Relaxed structures: MgMoO4

The amount of Si in MgMoO4 was varied, by putting it in place of one Mg atom in cells of 48 and 24 atoms. In each cell the atoms and the lattice relaxed.

Si substituting for Mg in MgMoO4 (P2/c), 12.5% Si, spin-polarized, relaxed in HSE06:
{"group": "C2", "cell": {"a": 13.397, "b": 11.219, "c": 9.251, "beta": 133.07}, "sites": [["Mg", "2a", 0, 0.9651, 0], ["Mg", "2b", 0, 0.4638, 0.5], ["Mg", "2b", 0, 0.961, 0.5], ["Mg", "4c", 0.2459, 0.2897, 0.7413], ["Mg", "4c", 0.2477, 0.2796, 0.2587], ["Mo", "4c", 0.0068, 0.215, 0.7587], ["Mo", "4c", 0.0085, 0.7194, 0.7618], ["Mo", "4c", 0.2479, 0.5305, 0.0004], ["Mo", "4c", 0.2499, 0.0341, 0.511], ["O", "4c", 0.0689, 0.3264, 0.1781], ["O", "4c", 0.0695, 0.3143, 0.6893], ["O", "4c", 0.0729, 0.8123, 0.1928], ["O", "4c", 0.0812, 0.5534, 0.2014], ["O", "4c", 0.0815, 0.8146, 0.7047], ["O", "4c", 0.0974, 0.0693, 0.2423], ["O", "4c", 0.0978, 0.5709, 0.7417], ["O", "4c", 0.0981, 0.0711, 0.7395], ["O", "4c", 0.143, 0.6729, 0.4921], ["O", "4c", 0.1557, 0.4424, 0.0433], ["O", "4c", 0.1592, 0.1724, 0.0237], ["O", "4c", 0.1609, 0.6809, 0.02], ["O", "4c", 0.1681, 0.1776, 0.5214], ["O", "4c", 0.1739, 0.9315, 0.5555], ["O", "4c", 0.1769, 0.4412, 0.551], ["O", "4c", 0.1778, 0.9326, 0.0512], ["Si", "2a", 0, 0.4465, 0]]}

Si substituting for Mg in MgMoO4 (P2/c), 12.5% Si, spin-polarized, relaxed in PBEsol:
{"group": "C2", "cell": {"a": 13.417, "b": 11.226, "c": 9.254, "beta": 133.06}, "sites": [["Mg", "2a", 0, 0.2132, 0], ["Mg", "2a", 0, 0.7155, 0], ["Mg", "2b", 0, 0.2138, 0.5], ["Mg", "4c", 0.2451, 0.5421, 0.243], ["Mg", "4c", 0.2492, 0.5349, 0.7561], ["Mo", "4c", 0.0019, 0.4675, 0.255], ["Mo", "4c", 0.0077, 0.9698, 0.2612], ["Mo", "4c", 0.249, 0.7836, 0.5028], ["Mo", "4c", 0.2491, 0.7847, 0.9931], ["O", "4c", 0.0669, 0.577, 0.6772], ["O", "4c", 0.0707, 0.5679, 0.1929], ["O", "4c", 0.0748, 0.0634, 0.6927], ["O", "4c", 0.0798, 0.8066, 0.7017], ["O", "4c", 0.0803, 0.0674, 0.203], ["O", "4c", 0.0953, 0.3253, 0.2355], ["O", "4c", 0.0961, 0.8238, 0.2394], ["O", "4c", 0.0964, 0.3228, 0.7382], ["O", "4c", 0.1481, 0.9248, 0.9966], ["O", "4c", 0.1557, 0.6933, 0.5472], ["O", "4c", 0.1576, 0.4254, 0.5191], ["O", "4c", 0.1599, 0.43, 0.0148], ["O", "4c", 0.1613, 0.9319, 0.522], ["O", "4c", 0.1747, 0.1836, 0.057], ["O", "4c", 0.1756, 0.6884, 0.0532], ["O", "4c", 0.1771, 0.1839, 0.5513], ["Si", "2b", 0, 0.7049, 0.5]]}

Si substituting for Mg in MgMoO4 (P2/c), 12.5% Si, spin-polarized, relaxed in r2SCAN:
{"group": "C2", "cell": {"a": 13.43, "b": 11.245, "c": 9.254, "beta": 133.13}, "sites": [["Mg", "2a", 0, 0.9624, 0], ["Mg", "2b", 0, 0.4628, 0.5], ["Mg", "2b", 0, 0.9606, 0.5], ["Mg", "4c", 0.245, 0.2902, 0.7415], ["Mg", "4c", 0.2485, 0.2819, 0.2577], ["Mo", "4c", 0.0047, 0.216, 0.7571], ["Mo", "4c", 0.0081, 0.7194, 0.7617], ["Mo", "4c", 0.2485, 0.53, 0.0014], ["Mo", "4c", 0.25, 0.533, 0.4915], ["O", "4c", 0.0684, 0.3266, 0.1778], ["O", "4c", 0.0708, 0.3161, 0.6912], ["O", "4c", 0.0748, 0.8122, 0.1936], ["O", "4c", 0.0803, 0.5538, 0.2005], ["O", "4c", 0.0818, 0.8155, 0.7045], ["O", "4c", 0.0969, 0.0695, 0.2395], ["O", "4c", 0.0969, 0.0719, 0.7373], ["O", "4c", 0.0973, 0.5712, 0.7399], ["O", "4c", 0.1455, 0.6729, 0.495], ["O", "4c", 0.1555, 0.4412, 0.0449], ["O", "4c", 0.1583, 0.1732, 0.0223], ["O", "4c", 0.1611, 0.6805, 0.0216], ["O", "4c", 0.1638, 0.1774, 0.5187], ["O", "4c", 0.1736, 0.9306, 0.5555], ["O", "4c", 0.1759, 0.438, 0.5518], ["O", "4c", 0.1762, 0.9316, 0.0506], ["Si", "2a", 0, 0.4494, 0]]}

Si substituting for Mg in MgMoO4 (P2/c), 12.5% Si, spin-polarized, relaxed in r2SCAN+D3(BJ)-ATM:
{"group": "C2", "cell": {"a": 13.407, "b": 11.217, "c": 9.233, "beta": 133.13}, "sites": [["Mg", "2a", 0, 0.2125, 0], ["Mg", "2a", 0, 0.715, 0], ["Mg", "2b", 0, 0.2144, 0.5], ["Mg", "4c", 0.2451, 0.5425, 0.2417], ["Mg", "4c", 0.2484, 0.5342, 0.7576], ["Mo", "4c", 0.0046, 0.4681, 0.2568], ["Mo", "4c", 0.0081, 0.9715, 0.2617], ["Mo", "4c", 0.2487, 0.782, 0.5014], ["Mo", "4c", 0.2498, 0.7851, 0.9916], ["O", "4c", 0.0686, 0.5789, 0.6781], ["O", "4c", 0.071, 0.5685, 0.1913], ["O", "4c", 0.0751, 0.0645, 0.6938], ["O", "4c", 0.0801, 0.8063, 0.7004], ["O", "4c", 0.0821, 0.0679, 0.2047], ["O", "4c", 0.0967, 0.3241, 0.2367], ["O", "4c", 0.0968, 0.3218, 0.739], ["O", "4c", 0.0972, 0.8233, 0.2396], ["O", "4c", 0.1456, 0.9251, 0.9957], ["O", "4c", 0.1555, 0.6931, 0.5451], ["O", "4c", 0.1586, 0.4252, 0.5227], ["O", "4c", 0.1612, 0.9324, 0.522], ["O", "4c", 0.164, 0.4295, 0.0191], ["O", "4c", 0.1735, 0.1826, 0.0553], ["O", "4c", 0.1757, 0.6899, 0.0518], ["O", "4c", 0.1758, 0.1834, 0.5504], ["Si", "2b", 0, 0.7015, 0.5]]}

Si substituting for Mg in MgMoO4 (P2/c), 25% Si, spin-polarized, relaxed in HSE06:
24
Lattice="-4.5501 0 -4.8658 4.5823 0 -4.8906 4.5662 -5.6211 -0.0124" pbc="T T T"
Mo 2.311 -3.81 -8.543
Mg -0.008 -0.918 -8.47
O 3.614 -4.921 -7.562
O 3.324 -2.178 -7.62
O 1.28 -3.373 -7.088
O 1.114 -0.63 -6.787
Si 4.586 -4.589 -6.11
Mo 2.333 -1.75 -6.127
O -1.073 -0.63 -5.408
O 3.438 -3.591 -5.339
O 3.466 -0.697 -5.316
O -1.24 -3.373 -5.107
O 5.558 -4.921 -4.659
O 1.381 -2.268 -4.623
O 5.848 -2.178 -4.601
O 1.087 -4.939 -4.457
Mo 2.295 -3.909 -3.665
Mg 0.048 -0.918 -3.725
O 3.503 -4.939 -2.872
O 3.209 -2.268 -2.706
O 1.152 -3.591 -1.991
O 1.124 -0.697 -2.014
Mg 4.57 -4.616 -1.232
Mo 2.258 -1.75 -1.203

Si substituting for Mg in MgMoO4 (P2/c), 25% Si, spin-polarized, relaxed in PBEsol (doubtful):
24
Lattice="-4.555 0 -4.9011 4.5507 0 -4.8919 4.5529 -5.5744 0.0046" pbc="T T T"
Mo 2.273 -3.771 -8.567
Mg -0.042 -0.941 -8.508
O 3.267 -2.169 -7.67
O 3.546 -4.865 -7.623
O 1.229 -3.323 -7.086
O 1.037 -0.545 -6.788
Si 4.55 -4.659 -6.116
Mo 2.294 -1.739 -6.14
O -1.042 -0.545 -5.454
O 3.414 -3.547 -5.328
O 3.445 -0.664 -5.323
O -1.234 -3.323 -5.155
O 5.555 -4.865 -4.609
O 1.353 -2.267 -4.61
O 5.833 -2.169 -4.562
O 1.071 -4.933 -4.444
Mo 2.275 -3.873 -3.67
Mg 0.037 -0.941 -3.733
O 3.478 -4.933 -2.897
O 3.197 -2.267 -2.73
O 1.135 -3.547 -2.012
O 1.105 -0.664 -2.018
Mg 4.552 -4.604 -1.22
Mo 2.256 -1.739 -1.2

Si substituting for Mg in MgMoO4 (P2/c), 25% Si, spin-polarized, relaxed in r2SCAN:
24
Lattice="-4.5669 0 -4.9045 4.5644 0 -4.897 4.5657 -5.593 0.0038" pbc="T T T"
Mo 2.281 -3.805 -8.574
Mg -0.035 -0.922 -8.514
O 3.293 -2.163 -7.657
O 3.579 -4.897 -7.601
O 1.244 -3.351 -7.103
O 1.063 -0.584 -6.808
Si 4.564 -4.627 -6.122
Mo 2.309 -1.737 -6.144
O 3.429 -3.573 -5.355
O -1.066 -0.584 -5.444
O 3.451 -0.675 -5.318
O -1.247 -3.351 -5.149
O 5.549 -4.897 -4.643
O 1.353 -2.256 -4.626
O 5.836 -2.163 -4.587
O 1.069 -4.932 -4.475
Mo 2.282 -3.895 -3.674
Mg 0.032 -0.922 -3.738
O 3.495 -4.932 -2.873
O 3.21 -2.256 -2.721
O 1.135 -3.573 -1.993
O 1.113 -0.675 -2.029
Mg 4.565 -4.609 -1.221
Mo 2.255 -1.737 -1.203

Si substituting for Mg in MgMoO4 (P2/c), 25% Si, spin-polarized, relaxed in r2SCAN+D3(BJ)-ATM:
24
Lattice="-4.559 0 -4.8995 4.551 0 -4.8868 4.555 -5.5749 0.0063" pbc="T T T"
Mo 2.271 -3.795 -8.56
Mg -0.037 -0.92 -8.501
O 3.565 -4.883 -7.589
O 3.282 -2.157 -7.646
O 1.234 -3.338 -7.09
O 1.056 -0.576 -6.797
Si 4.55 -4.621 -6.11
Mo 2.302 -1.731 -6.132
O -1.066 -0.576 -5.436
O 3.419 -3.557 -5.346
O 3.441 -0.669 -5.304
O -1.244 -3.338 -5.143
O 5.535 -4.883 -4.631
O 1.344 -2.249 -4.616
O 5.818 -2.157 -4.575
O 1.065 -4.921 -4.469
Mo 2.275 -3.882 -3.667
Mg 0.027 -0.92 -3.732
O 3.484 -4.921 -2.865
O 3.205 -2.249 -2.717
O 1.13 -3.557 -1.988
O 1.108 -0.669 -2.029
Mg 4.554 -4.597 -1.217
Mo 2.247 -1.731 -1.201
